Relaxed structures from a DFT study of these cases:
- an O vacancy with added NH near the interface of amorphous SiO2 on amorphous InGaZnO4 (model 2)
- an O vacancy near the interface of amorphous SiO2 on amorphous InGaZnO4 (model 2)

They can include metastable forms and reference structures, such as a clean host or a free molecule. Learned potentials proposed many of the starting structures, and made any amorphous part.

A periodic cell (Ga20HIn20NO149Si35Zn20, charge +4), relaxed in r2SCAN:
246
Lattice="11 0 0 0 11 0 0 0 26.7144" pbc="T T T"
In 8.333 5.74 0.086
In 0.027 9.051 0.137
O 6.987 1.425 0.231
O 3.529 9.081 0.188
Zn 9.026 1.175 0.268
O 7.25 3.929 0.533
Zn 10.696 3.55 0.632
O 6.668 6.879 0.729
O 6.812 9.47 0.948
Zn 5.911 0.158 1.089
O 9.751 10.572 1.068
Ga 2.56 10.546 1.157
Zn 2.662 7.588 1.277
O 9.74 7.852 1.341
Zn 2.324 2.565 1.743
O 3.94 6.245 1.694
O 9.537 2.417 1.809
O 1.448 9.202 1.85
O 4.228 0.059 1.864
O 1 4.083 2.024
O 9.065 5.332 2.079
O 1.621 0.863 2.232
In 8.474 9.216 2.33
Zn 10.686 6.555 2.372
Zn 10.548 0.743 2.502
In 7.881 3.424 2.611
In 5.705 6.641 2.604
O 1.478 6.852 2.926
O 3.508 3.322 2.985
In 2.817 5.25 3.194
O 6.589 1.99 3.395
O 7.455 7.623 3.463
Ga 4.562 10.236 3.518
O 6.742 5.053 3.641
O 8.962 10.844 3.575
Ga 1.601 8.589 3.677
O 3.51 8.745 3.731
In 0.053 3.615 3.814
Ga 8.48 5.969 3.843
O 6.382 10.178 3.768
Zn 4.789 2.379 4.025
O 0.115 1.622 4.258
Zn 1.909 0.86 4.353
O 9.128 4.049 4.403
O 4.423 6.236 4.418
O 10.064 6.714 4.417
O 3.862 0.604 4.548
Ga 7.318 0.672 4.49
O 0.865 10.018 4.653
O 1.529 4.655 5.067
Zn 6.895 8.642 5.141
Zn 10.053 -0.001 5.202
Ga 5.718 5.128 5.332
Ga 3.703 7.692 5.458
O 1.773 7.775 5.548
O 4.563 3.616 5.618
O 8.657 1.302 5.699
O 5.038 8.989 5.954
Ga 2.749 3.63 6.117
In 0.217 6.329 6.144
O 6.635 6.723 6.125
O 8.372 9.536 6.061
O 6.214 0.94 6.232
O 2.267 1.828 6.203
In 9.022 3.268 6.425
O 7.031 4.214 6.399
In 4.354 0.003 6.539
Ga 1.086 9.458 6.495
O 10.97 10.972 6.941
O 3.963 6.648 7.024
O 9.525 5.317 7.111
Zn 6.114 2.694 7.24
Ga 7.717 5.791 7.33
O 2.69 9.881 7.262
Zn 7.878 0.391 7.35
Ga 0.859 1.506 7.406
O 10.842 3.022 7.453
Zn 5.546 7.716 7.506
O 10.862 8.308 7.456
Ga 9.039 8.81 7.591
O 2.776 4.086 7.89
O 7.971 2.28 8.131
O 1.054 6.075 8.184
Ga 2.952 5.941 8.362
O 8.173 7.391 8.378
O 4.412 0.625 8.578
Zn 0.044 4.476 8.741
O 8.363 10.113 8.771
Zn 3.361 2.495 8.855
O 5.351 3.06 8.974
O 5.404 8.77 9.023
O 1.687 1.454 9.055
O 7.171 5.214 9.066
Ga 0.655 7.8 9.241
In 3.506 9.697 9.184
O 2.566 7.728 9.537
Ga 8.584 2.679 9.817
O 4.14 5.727 9.804
Ga 8.699 6.139 9.827
Ga 5.634 4.641 9.924
O 0.511 9.569 10.021
Zn 9.823 10.542 10.024
O 9.959 1.484 10.106
O 9.472 4.356 10.158
O 10.315 7.049 10.237
In 7.001 8.892 10.316
In 5.247 1.275 10.462
Ga 0.683 1.974 10.496
O 3.696 2.644 10.821
O 1.035 3.804 10.777
O 7.319 2.108 11.069
Ga 3.692 7.063 11.123
O 3.495 10.61 11.052
O 7.875 7.085 11.192
O 6.088 10.571 11.327
O 8.725 9.708 11.507
Ga 2.72 3.92 11.636
In 1.564 10.11 11.74
O 5.868 4.712 11.751
O 5.307 7.837 11.834
Zn 10.561 4.617 11.913
O 0.903 1.095 12.075
O 2.961 5.681 12.229
In 9.645 7.929 12.255
O 2.714 8.268 12.26
In 7.633 0.361 12.437
Zn 6.88 3.344 12.647
In 4.403 9.621 12.75
O 10.802 6.277 12.791
In 6.681 6.374 12.778
Zn 1.469 7.053 13.17
O 0.31 9.024 13.299
O 2.597 3.394 13.401
O 6.181 1.778 13.46
O 8.068 4.673 13.48
O 10.34 3.408 13.57
O 8.181 7.521 13.845
O 2.43 10.489 13.783
O 8.968 0.705 13.862
In 0.974 2.063 13.891
In 3.459 5.065 14.248
O 5.6 10.424 14.2
O 5.268 6.219 14.411
Si 9.159 4.036 14.521
Si 1.135 9.842 14.478
Si 5.616 0.946 14.745
O 0.168 0.062 14.984
O 2.168 6.503 15.064
Si 9.528 10.958 15.144
O 4.17 1.523 15.209
O 8.992 9.46 15.333
O 8.305 2.999 15.434
Si 8.181 8.079 15.362
O 4.024 8.234 15.644
O 1.664 2.454 15.741
O 9.84 5.002 15.656
Si 5.301 7.237 15.708
O 6.618 8.128 15.812
O 1.433 8.916 15.76
O 6.6 1.113 16.04
Si 2.513 7.761 16.046
Si 3.194 2.397 16.125
O 3.886 3.981 16.151
O 9.194 0.748 16.511
Si 7.986 1.816 16.48
O 8.887 7.22 16.533
Si 9.423 5.784 16.997
O 5.1 6.227 16.966
Si 4.655 4.749 17.41
O 2.497 7.497 17.636
O 3.243 1.932 17.67
O 5.923 3.896 17.857
O 8.29 5.039 17.9
O 7.964 2.387 18.001
O 10.652 6.032 18.038
O 0.803 0.788 18.384
Si 7.413 3.815 18.461
O 3.661 4.838 18.662
Si 2.09 1.767 18.769
O 10.043 9.704 19.095
O 1.454 3.175 19.237
Si 2.492 7.912 19.189
Si 10.873 0.089 19.489
O 2.791 9.463 19.487
Si 10.873 6.393 19.585
O 1.042 7.479 19.782
O 2.881 1.059 19.999
O 3.594 7.08 20.017
O 7.368 3.894 20.101
Si 3.776 5.492 20.136
O 9.76 1.073 20.186
O 9.562 7.258 20.198
Si 9.38 8.849 20.282
O 0.103 5.059 20.473
Si 1.301 3.954 20.641
Si 2.469 10.616 20.581
O 0.838 10.63 20.735
O 5.253 5.319 20.754
O 2.657 4.758 21.031
N 8.07 9.32 21.219
Si 6.46 4.452 21.294
H 7.985 6.153 21.355
Si 9.307 0.716 21.687
O 9.54 9.899 21.688
O 1.053 2.82 21.763
O 7.734 0.721 22.036
O 7.497 5.65 22.041
O 3.161 10.427 22.001
O 5.996 3.419 22.392
O 5.667 9.91 22.389
Si 7.22 10.214 22.458
O 10.129 1.447 22.826
Si 4.359 10.658 23.036
O 4.855 1.185 23.23
Si 0.515 2.247 23.164
O 9.645 5.136 23.374
O 8.738 7.539 23.386
Si 8.306 5.997 23.583
Si 5.313 2.667 23.658
O 7.887 9.92 23.895
O 1.407 1.235 24.066
O 3.967 3.393 24.221
O 0.387 3.485 24.165
O 0.971 6.009 24.304
O 3.908 10.018 24.432
Si 10.788 4.926 24.498
Si 8.864 8.748 24.492
O 6.456 2.729 24.803
O 7.464 5.616 24.841
O 3.213 7.425 24.814
O 10.32 9.203 24.906
Si 2.08 6.421 25.417
Si 4.001 8.723 25.405
O 5.59 8.387 25.464
Si 1.206 1.302 25.698
Si 3.473 3.563 25.76
O 8.151 8.141 25.83
O 2.79 5.012 25.935
O 10.174 4.923 26.017
O 10.773 1.865 26.201
O 2.362 2.42 26.28
O 1.54 10.854 26.324
Si 6.359 2.862 26.423
O 1.308 7.184 26.614
Si 6.718 8.255 26.587
O 4.762 3.178 26.707

A periodic cell (Ga20HIn20NO149Si35Zn20, charge +4), relaxed in r2SCAN:
246
Lattice="11 0 0 0 11 0 0 0 26.7144" pbc="T T T"
In 8.338 5.745 0.025
In 0.009 9.068 0.074
Zn 9.006 1.202 0.213
O 6.982 1.463 0.169
O 3.523 9.039 0.201
O 7.223 3.953 0.539
Zn 10.72 3.551 0.583
O 6.696 6.907 0.743
Zn 5.874 0.163 0.923
O 6.806 9.492 0.912
Ga 2.565 10.534 1.118
O 9.748 10.615 1.075
Zn 2.634 7.587 1.262
O 9.753 7.931 1.37
Zn 2.334 2.56 1.671
O 3.921 6.248 1.679
O 4.238 0.069 1.809
O 9.544 2.443 1.803
O 1.443 9.21 1.841
O 1.022 4.083 1.999
O 9.084 5.38 2.056
O 1.637 0.856 2.223
Zn 10.693 6.59 2.328
In 8.432 9.253 2.317
Zn 10.539 0.768 2.478
In 7.869 3.452 2.571
In 5.703 6.656 2.571
O 1.485 6.871 2.9
O 3.462 3.287 2.995
In 2.808 5.237 3.167
O 6.598 2.03 3.409
O 7.452 7.647 3.462
Ga 4.585 10.259 3.465
O 6.747 5.079 3.616
O 8.972 10.87 3.566
Ga 1.613 8.617 3.664
O 3.527 8.767 3.708
In 0.035 3.632 3.763
Ga 8.489 5.999 3.81
O 6.399 10.196 3.767
Zn 4.791 2.385 4.006
O 0.115 1.629 4.202
Zn 1.922 0.886 4.327
O 9.125 4.069 4.379
O 4.422 6.24 4.391
O 10.079 6.732 4.396
O 3.874 0.607 4.524
Ga 7.321 0.702 4.482
O 0.875 10.041 4.644
O 1.522 4.671 5.035
Zn 6.903 8.657 5.136
Zn 10.055 0.003 5.192
Ga 5.727 5.143 5.304
Ga 3.713 7.702 5.429
O 1.782 7.793 5.522
O 4.564 3.63 5.592
O 8.668 1.317 5.694
O 5.046 8.993 5.943
Ga 2.744 3.651 6.085
In 0.222 6.341 6.125
O 6.633 6.737 6.113
O 8.386 9.555 6.054
O 6.222 0.955 6.223
O 2.248 1.851 6.158
In 9.024 3.291 6.403
O 7.033 4.229 6.379
In 4.372 0.001 6.519
Ga 1.098 9.475 6.482
O 10.976 10.989 6.923
O 3.957 6.662 7.003
O 9.528 5.332 7.086
Zn 6.116 2.712 7.221
Zn 7.889 0.41 7.345
Ga 7.724 5.81 7.31
O 2.699 9.903 7.253
Ga 0.856 1.528 7.383
O 10.841 3.044 7.435
O 10.875 8.326 7.444
Zn 5.542 7.72 7.494
Ga 9.051 8.83 7.59
O 2.782 4.099 7.861
O 7.96 2.3 8.122
O 1.054 6.085 8.169
Ga 2.951 5.957 8.347
O 8.192 7.402 8.362
O 4.423 0.648 8.564
Zn 0.046 4.487 8.741
Zn 3.373 2.509 8.827
O 8.364 10.131 8.761
O 1.702 1.476 9.024
O 5.345 3.088 8.951
O 7.169 5.234 9.04
O 5.408 8.785 9.001
Ga 0.659 7.819 9.231
In 3.515 9.716 9.177
O 2.564 7.747 9.521
Ga 8.577 2.686 9.816
O 4.137 5.742 9.792
Ga 8.692 6.15 9.82
Ga 5.641 4.667 9.915
O 0.482 9.582 10.017
Zn 9.793 10.568 10.047
O 9.973 1.505 10.052
O 9.463 4.368 10.151
O 10.315 7.062 10.226
In 6.977 8.901 10.328
In 5.268 1.311 10.452
Ga 0.693 1.987 10.47
O 1.031 3.821 10.749
O 3.697 2.672 10.788
O 3.479 10.611 11.045
O 7.316 2.116 11.066
Ga 3.699 7.072 11.122
O 7.873 7.099 11.179
O 6.064 10.591 11.303
O 8.691 9.727 11.507
Ga 2.716 3.946 11.616
O 5.901 4.726 11.728
In 1.551 10.117 11.728
O 5.31 7.864 11.823
Zn 10.536 4.597 11.917
O 0.896 1.107 12.046
O 2.97 5.692 12.229
O 2.712 8.272 12.243
In 9.632 7.966 12.256
In 7.55 0.343 12.509
Zn 6.931 3.374 12.653
O 10.838 6.305 12.694
In 6.692 6.385 12.782
In 4.382 9.633 12.772
Zn 1.485 7.066 13.189
O 0.32 9.019 13.286
O 2.605 3.385 13.363
O 6.142 1.85 13.456
O 8.113 4.713 13.463
O 10.366 3.467 13.589
O 9.004 0.734 13.798
O 8.204 7.529 13.826
O 2.434 10.489 13.759
In 0.958 2.069 13.868
O 5.665 10.487 14.134
In 3.457 5.044 14.268
O 5.269 6.203 14.375
Si 1.14 9.847 14.471
Si 9.179 4.091 14.556
Si 5.61 0.998 14.748
O 0.172 0.077 14.946
O 2.165 6.511 15.043
Si 9.524 10.991 15.108
O 4.139 1.492 15.214
Si 8.184 8.099 15.349
O 8.971 9.496 15.263
O 8.307 3.022 15.397
O 4.031 8.231 15.56
O 1.665 2.522 15.685
O 9.841 5.048 15.7
Si 5.302 7.226 15.677
O 6.608 8.136 15.747
O 1.443 8.918 15.739
O 6.604 1.163 16.022
Si 2.532 7.77 16.04
Si 3.181 2.401 16.131
O 3.91 3.962 16.13
O 9.192 0.783 16.462
Si 7.994 1.863 16.481
O 8.883 7.258 16.516
O 5.094 6.216 16.923
Si 9.407 5.836 17.062
Si 4.666 4.739 17.416
O 2.573 7.528 17.615
O 3.159 1.927 17.655
O 5.931 3.888 17.852
O 8.244 5.068 17.882
O 7.995 2.425 17.986
O 10.588 6.133 18.125
O 0.752 0.775 18.392
Si 7.415 3.832 18.508
O 3.627 4.827 18.619
Si 2.024 1.759 18.788
Si 2.579 7.913 19.193
O 9.884 9.758 19.22
O 1.402 3.171 19.254
Si 10.851 0.053 19.538
O 2.976 9.448 19.487
Si 10.873 6.509 19.683
O 1.13 7.512 19.759
O 2.885 1.068 19.976
O 3.66 7.036 19.993
O 7.386 3.857 20.12
Si 3.796 5.44 20.122
O 9.888 1.113 20.324
O 9.683 7.392 20.383
O 0.13 5.127 20.5
Si 9.304 8.956 20.545
Si 2.536 10.6 20.547
H 6.948 8.323 20.643
O 0.93 10.512 20.638
Si 1.27 3.977 20.651
O 5.27 5.235 20.676
O 2.667 4.724 21.018
N 7.624 9.005 20.968
Si 6.496 4.45 21.339
Si 9.379 0.581 21.773
O 0.995 2.857 21.791
O 9.753 9.949 21.806
O 7.752 0.543 21.911
O 3.147 10.487 22.016
O 7.341 5.519 22.19
O 5.872 3.279 22.261
Si 7.192 10.049 22.302
O 5.605 9.898 22.421
O 10.046 1.481 22.928
Si 4.335 10.65 23.071
Si 0.455 2.258 23.174
O 4.814 1.15 23.41
O 9.6 5.017 23.387
O 8.79 7.438 23.377
Si 8.24 5.902 23.468
Si 5.28 2.673 23.613
O 7.83 9.775 23.779
O 1.376 1.223 24.05
O 3.938 3.424 24.2
O 0.426 3.473 24.234
O 0.921 6.018 24.302
Si 8.857 8.685 24.408
O 3.835 9.965 24.447
Si 10.757 4.904 24.482
O 6.435 2.836 24.761
O 3.2 7.367 24.85
O 7.496 5.646 24.862
O 10.285 9.223 24.878
Si 2.029 6.392 25.416
Si 3.985 8.678 25.396
O 5.575 8.368 25.47
Si 1.195 1.283 25.665
Si 3.448 3.558 25.727
O 8.169 8.149 25.816
O 10.192 4.926 26.035
O 2.716 4.979 25.963
O 10.776 1.839 26.228
O 2.365 2.381 26.279
O 1.519 10.832 26.314
Si 6.34 2.913 26.373
O 1.27 7.18 26.622
Si 6.736 8.258 26.553
O 4.739 3.191 26.694

A periodic cell (Ga20HIn20NO149Si35Zn20, charge +4), relaxed in r2SCAN:
246
Lattice="11 0 0 0 11 0 0 0 26.7144" pbc="T T T"
In 8.32 5.712 0.007
In 0.026 9.074 0.117
Zn 9.016 1.195 0.238
O 6.982 1.433 0.198
O 3.544 9.059 0.216
O 7.236 3.924 0.538
Zn 10.716 3.554 0.608
O 6.682 6.873 0.736
O 6.833 9.466 0.917
Zn 5.889 0.129 0.968
Ga 2.577 10.544 1.148
O 9.758 10.614 1.092
Zn 2.652 7.593 1.276
O 9.772 7.934 1.397
Zn 2.337 2.57 1.698
O 3.93 6.247 1.69
O 4.247 0.071 1.841
O 9.546 2.437 1.807
O 1.458 9.215 1.855
O 1.017 4.088 2.014
O 9.076 5.373 2.045
O 1.641 0.868 2.238
Zn 10.696 6.571 2.337
In 8.45 9.248 2.341
Zn 10.546 0.768 2.5
In 7.878 3.444 2.587
In 5.708 6.649 2.584
O 1.486 6.867 2.913
O 3.483 3.304 2.997
In 2.815 5.247 3.184
O 6.602 2.026 3.421
O 7.453 7.64 3.465
Ga 4.587 10.252 3.495
O 6.751 5.071 3.626
O 8.978 10.873 3.579
Ga 1.611 8.609 3.675
O 3.526 8.763 3.724
In 0.051 3.63 3.791
Ga 8.491 5.992 3.811
O 6.406 10.193 3.77
Zn 4.794 2.385 4.016
O 0.119 1.63 4.228
Zn 1.923 0.878 4.345
O 9.131 4.064 4.383
O 4.427 6.241 4.406
O 10.08 6.719 4.402
O 3.877 0.608 4.541
Ga 7.322 0.699 4.497
O 0.874 10.036 4.655
O 1.531 4.669 5.052
Zn 6.906 8.65 5.144
Zn 10.052 10.994 5.21
Ga 5.73 5.14 5.315
Ga 3.715 7.702 5.444
O 1.781 7.788 5.535
O 4.569 3.627 5.607
O 8.669 1.312 5.707
O 5.05 8.995 5.95
O 8.398 9.542 6.047
Ga 2.752 3.646 6.101
In 0.222 6.341 6.134
O 6.634 6.735 6.123
O 6.223 0.951 6.236
O 2.257 1.846 6.177
In 9.026 3.288 6.41
O 7.037 4.228 6.387
In 4.371 0.002 6.534
Ga 1.098 9.47 6.492
O 10.979 10.985 6.938
O 3.96 6.663 7.017
O 9.529 5.331 7.099
Zn 6.116 2.713 7.231
Ga 7.723 5.807 7.321
O 2.701 9.895 7.261
Zn 7.885 0.415 7.36
Ga 0.859 1.525 7.396
O 10.844 3.041 7.441
Zn 5.545 7.722 7.504
O 10.874 8.322 7.453
Ga 9.049 8.826 7.59
O 2.782 4.097 7.875
O 7.969 2.304 8.129
O 1.056 6.085 8.178
Ga 2.952 5.954 8.356
O 8.184 7.404 8.371
O 4.418 0.641 8.575
Zn 0.043 4.487 8.74
Zn 3.37 2.509 8.844
O 8.367 10.128 8.764
O 1.698 1.472 9.039
O 5.349 3.079 8.964
O 5.408 8.785 9.013
O 7.169 5.232 9.053
Ga 0.658 7.814 9.24
In 3.51 9.712 9.186
O 2.565 7.742 9.534
Ga 8.583 2.689 9.819
O 4.135 5.738 9.802
Ga 8.696 6.151 9.825
Ga 5.637 4.659 9.92
O 0.501 9.581 10.022
Zn 9.812 10.56 10.036
O 9.969 1.5 10.079
O 9.469 4.369 10.155
O 10.315 7.061 10.235
In 6.991 8.9 10.322
In 5.255 1.296 10.462
Ga 0.691 1.985 10.485
O 3.697 2.663 10.808
O 1.035 3.817 10.765
O 7.319 2.115 11.068
Ga 3.692 7.071 11.127
O 3.487 10.618 11.053
O 7.873 7.096 11.188
O 6.078 10.583 11.318
O 8.711 9.721 11.506
Ga 2.72 3.938 11.631
O 5.882 4.723 11.74
In 1.557 10.116 11.741
O 5.307 7.853 11.829
Zn 10.554 4.614 11.914
O 0.9 1.104 12.062
O 2.966 5.691 12.236
In 9.638 7.949 12.258
O 2.713 8.275 12.257
In 7.597 0.358 12.468
Zn 6.899 3.361 12.649
O 10.817 6.293 12.754
In 6.68 6.384 12.781
In 4.393 9.631 12.76
Zn 1.476 7.064 13.187
O 0.314 9.022 13.301
O 2.595 3.396 13.386
O 6.164 1.81 13.455
O 8.084 4.696 13.472
O 10.35 3.438 13.575
O 8.991 0.719 13.829
O 8.186 7.529 13.837
O 2.43 10.491 13.778
In 0.965 2.069 13.882
O 5.625 10.455 14.174
In 3.452 5.057 14.267
O 5.261 6.218 14.398
Si 9.163 4.058 14.532
Si 1.137 9.846 14.483
Si 5.61 0.974 14.746
O 0.168 0.07 14.973
O 2.162 6.51 15.068
Si 9.524 10.975 15.129
O 4.152 1.52 15.203
O 8.979 9.479 15.303
O 8.303 3.006 15.411
Si 8.175 8.093 15.355
O 4.024 8.235 15.628
O 1.655 2.481 15.72
O 9.834 5.018 15.677
Si 5.296 7.232 15.703
O 6.609 8.131 15.787
O 1.436 8.921 15.762
O 6.596 1.14 16.032
Si 3.181 2.396 16.129
Si 2.517 7.768 16.057
O 3.879 3.974 16.154
O 9.187 0.765 16.489
Si 7.985 1.84 16.482
O 8.883 7.24 16.523
Si 9.387 5.801 17.016
O 5.092 6.219 16.951
Si 4.657 4.74 17.421
O 2.514 7.509 17.644
O 3.204 1.904 17.657
O 5.926 3.881 17.839
O 8.256 5.056 17.897
O 7.984 2.41 17.992
O 10.598 6.08 18.081
O 0.783 0.755 18.411
Si 7.402 3.817 18.496
O 3.655 4.836 18.661
Si 2.072 1.735 18.782
O 1.447 3.151 19.249
Si 2.526 7.92 19.205
O 10.003 9.672 19.207
Si 10.871 0.057 19.547
O 2.88 9.456 19.509
Si 10.948 6.394 19.603
O 1.037 7.542 19.765
O 2.91 1.055 19.994
O 3.562 7.039 20.047
O 7.371 3.877 20.109
Si 3.815 5.458 20.155
O 9.807 1.058 20.278
O 9.625 7.288 20.375
O 0.169 5.075 20.487
Si 9.294 9.006 20.502
Si 2.522 10.611 20.596
Si 1.336 3.921 20.662
O 5.295 5.321 20.72
O 0.905 10.6 20.726
H 8.954 6.781 20.889
O 2.704 4.697 21.046
N 7.758 9.037 21.114
Si 6.535 4.52 21.342
Si 9.343 0.624 21.775
O 1.038 2.806 21.783
O 9.762 9.939 21.802
O 7.75 0.58 22.024
O 3.147 10.453 22.046
O 7.5 5.597 22.083
O 5.936 3.393 22.323
O 5.614 9.906 22.442
Si 7.195 10.062 22.374
O 10.084 1.489 22.898
Si 4.347 10.675 23.083
Si 0.496 2.244 23.188
O 4.812 1.2 23.305
O 9.646 5.008 23.373
O 8.88 7.425 23.401
Si 8.288 5.9 23.483
Si 5.301 2.699 23.62
O 7.845 9.755 23.835
O 1.393 1.207 24.069
O 3.958 3.435 24.213
O 0.477 3.482 24.212
O 0.946 6.027 24.307
Si 10.791 4.903 24.488
Si 8.884 8.666 24.451
O 3.883 10.025 24.485
O 6.442 2.775 24.781
O 7.493 5.598 24.82
O 3.202 7.417 24.842
O 10.296 9.23 24.919
Si 2.053 6.418 25.422
Si 4.005 8.71 25.414
O 5.59 8.371 25.474
Si 1.206 1.292 25.69
Si 3.462 3.572 25.742
O 8.18 8.083 25.827
O 10.198 4.915 26.024
O 2.752 5.006 25.957
O 10.778 1.853 26.217
O 2.367 2.406 26.283
O 1.537 10.846 26.338
Si 6.344 2.876 26.393
O 1.289 7.189 26.629
Si 6.744 8.232 26.564
O 4.749 3.185 26.703

A periodic cell (Ga20HIn20NO149Si35Zn20), relaxed in HSE06:
246
Lattice="11 0 0 0 11 0 0 0 26.7144" pbc="T T T"
O 6.941 1.413 0.133
In 8.338 5.699 0.052
In 10.986 9.046 0.078
Zn 9.002 1.15 0.206
O 3.519 9.06 0.15
O 7.214 3.906 0.534
Zn 10.697 3.513 0.621
O 6.713 6.878 0.733
Zn 5.866 0.108 0.942
O 6.807 9.447 0.913
O 9.738 10.559 0.986
Ga 2.534 10.537 1.115
Zn 2.665 7.574 1.238
O 9.769 7.862 1.348
O 9.486 2.397 1.749
Zn 2.325 2.585 1.733
O 3.973 6.27 1.718
O 4.222 0.034 1.805
O 1.448 9.188 1.818
O 0.97 4.082 2.031
O 9.047 5.335 2.058
O 1.626 0.87 2.16
Zn 10.717 6.547 2.335
In 8.503 9.243 2.269
Zn 10.549 0.758 2.431
In 7.893 3.435 2.594
In 5.739 6.665 2.594
O 1.499 6.844 2.944
O 3.5 3.357 2.982
In 2.86 5.281 3.212
O 6.597 2.033 3.395
O 7.466 7.651 3.454
Ga 4.55 10.282 3.484
O 8.921 10.825 3.539
O 6.756 5.083 3.645
Ga 1.629 8.602 3.642
O 3.524 8.778 3.735
In 0.082 3.637 3.84
Ga 8.493 5.992 3.804
O 6.347 10.206 3.778
Zn 4.796 2.417 4.026
O 0.147 1.659 4.228
Zn 1.903 0.839 4.269
Ga 7.353 0.677 4.425
O 9.148 4.063 4.378
O 4.444 6.282 4.426
O 10.074 6.705 4.408
O 3.851 0.64 4.515
O 0.913 10.023 4.622
Zn 10.082 0.118 5.145
O 1.542 4.668 5.09
Zn 6.877 8.694 5.119
Ga 5.735 5.159 5.331
Ga 3.71 7.734 5.464
O 1.78 7.797 5.547
O 8.613 1.349 5.648
O 4.558 3.681 5.591
O 5.024 9.024 5.98
Ga 2.767 3.647 6.144
In 0.244 6.365 6.111
O 6.634 6.731 6.141
O 8.3 9.573 6.112
O 6.161 0.974 6.26
O 2.34 1.841 6.277
In 9.008 3.251 6.389
O 7.043 4.231 6.408
In 4.306 0.076 6.527
Ga 1.089 9.504 6.468
O 10.993 10.996 6.921
O 3.945 6.704 7.043
O 9.543 5.321 7.089
Zn 7.851 0.39 7.288
Zn 6.156 2.699 7.28
Ga 7.732 5.799 7.324
O 2.691 9.899 7.274
Ga 0.878 1.516 7.41
O 10.854 3.033 7.383
O 10.865 8.345 7.446
Zn 5.548 7.751 7.5
Ga 9.043 8.842 7.583
O 2.807 4.14 7.901
O 8.046 2.282 8.134
O 1.043 6.111 8.169
O 8.21 7.398 8.347
Ga 2.947 5.975 8.373
O 4.402 0.624 8.6
Zn 10.92 4.544 8.601
O 8.366 10.122 8.791
Zn 3.318 2.529 8.885
O 5.397 3.079 9.011
O 1.635 1.484 9.088
O 7.171 5.268 9.068
O 5.415 8.745 9.067
Ga 0.64 7.828 9.229
In 3.541 9.708 9.177
O 2.549 7.748 9.553
Ga 8.598 2.704 9.813
O 4.149 5.768 9.82
Ga 8.687 6.195 9.824
Ga 5.638 4.665 9.92
O 0.482 9.578 10.049
Zn 9.818 10.581 10.031
O 9.481 4.398 10.131
O 9.95 1.515 10.194
O 10.301 7.087 10.236
In 7.028 8.979 10.296
In 5.281 1.359 10.406
Ga 0.68 1.996 10.543
O 3.703 2.645 10.861
O 1.042 3.79 10.911
O 7.35 2.161 11.101
Ga 3.673 7.074 11.149
O 3.467 10.557 11.061
O 7.853 7.149 11.181
O 6.087 10.649 11.292
O 8.708 9.744 11.529
Ga 2.742 3.895 11.697
O 5.921 4.759 11.746
In 1.551 10.104 11.745
Zn 10.573 4.675 11.92
O 5.268 7.864 11.89
O 0.915 1.094 12.116
In 9.636 7.955 12.248
O 2.987 5.669 12.26
O 2.678 8.253 12.284
In 7.618 0.408 12.434
Zn 6.91 3.394 12.674
O 10.754 6.314 12.838
In 6.669 6.429 12.771
In 4.37 9.638 12.752
Zn 1.441 7.042 13.19
O 0.288 9.06 13.302
O 6.195 1.826 13.49
O 2.62 3.411 13.469
O 10.337 3.439 13.615
O 8.075 4.715 13.556
O 8.149 7.574 13.838
O 2.428 10.476 13.797
O 8.942 0.658 13.879
In 0.965 2.107 13.897
O 5.578 10.469 14.171
In 3.466 5.086 14.282
O 5.281 6.214 14.423
Si 1.124 9.849 14.482
Si 9.171 4.066 14.583
Si 5.615 0.975 14.75
O 0.155 0.057 15.002
O 2.174 6.504 15.089
O 4.17 1.536 15.229
Si 9.518 10.943 15.166
O 8.312 2.994 15.447
Si 8.168 8.076 15.373
O 9 9.443 15.379
O 4.031 8.231 15.619
O 1.654 2.443 15.743
Si 5.302 7.232 15.716
O 1.436 8.909 15.75
O 9.865 4.977 15.752
O 6.604 8.141 15.818
O 6.598 1.117 16.043
Si 3.18 2.404 16.139
Si 2.525 7.771 16.054
O 3.884 3.981 16.163
O 9.178 0.748 16.515
Si 7.98 1.822 16.499
O 8.839 7.173 16.511
O 5.093 6.22 16.962
Si 9.418 5.791 17.079
Si 4.664 4.738 17.427
O 2.556 7.527 17.633
O 3.207 1.938 17.672
O 5.943 3.898 17.842
O 8.288 5.017 17.938
O 7.954 2.382 18.011
O 10.6 6.139 18.126
O 0.798 0.769 18.412
Si 7.41 3.801 18.522
O 3.66 4.823 18.659
Si 2.066 1.752 18.791
Si 2.587 7.909 19.201
O 9.957 9.74 19.201
O 1.449 3.166 19.265
Si 10.883 0.041 19.548
O 2.977 9.445 19.48
Si 10.879 6.51 19.685
O 1.16 7.479 19.786
O 2.936 1.06 19.971
O 3.687 7.048 19.994
O 7.35 3.838 20.128
Si 3.813 5.455 20.148
O 9.906 1.112 20.297
O 9.703 7.396 20.367
O 0.135 5.111 20.478
H 6.938 8.415 20.52
Si 9.288 8.963 20.514
Si 2.564 10.601 20.547
Si 1.285 3.978 20.653
O 5.271 5.251 20.734
O 0.967 10.545 20.661
N 7.637 9.042 20.88
O 2.664 4.756 21.027
Si 6.496 4.436 21.368
Si 9.384 0.583 21.746
O 1.022 2.861 21.786
O 9.763 9.963 21.761
O 7.773 0.564 21.915
O 3.2 10.46 21.993
O 7.359 5.471 22.222
Si 7.25 10.031 22.233
O 5.861 3.253 22.256
O 5.657 9.897 22.378
O 10.067 1.491 22.887
Si 4.393 10.62 23.045
Si 0.467 2.255 23.167
O 4.83 1.128 23.389
O 9.617 5.002 23.395
O 8.798 7.406 23.368
Si 8.254 5.882 23.502
Si 5.288 2.646 23.617
O 7.873 9.755 23.72
O 1.383 1.223 24.033
O 3.945 3.397 24.182
O 0.442 3.473 24.21
O 0.937 5.995 24.294
Si 8.872 8.662 24.386
O 3.888 9.929 24.4
Si 10.766 4.892 24.496
O 6.439 2.814 24.752
O 3.206 7.364 24.805
O 7.524 5.617 24.886
O 10.311 9.144 24.855
Si 2.05 6.387 25.398
Si 3.996 8.664 25.384
O 5.575 8.318 25.471
Si 1.201 1.286 25.657
Si 3.453 3.541 25.712
O 8.159 8.162 25.786
O 2.764 4.982 25.922
O 10.204 4.903 26.037
O 10.78 1.841 26.188
O 2.361 2.395 26.245
O 1.537 10.835 26.272
Si 6.338 2.874 26.371
Si 6.745 8.227 26.548
O 1.302 7.158 26.6
O 4.74 3.169 26.663
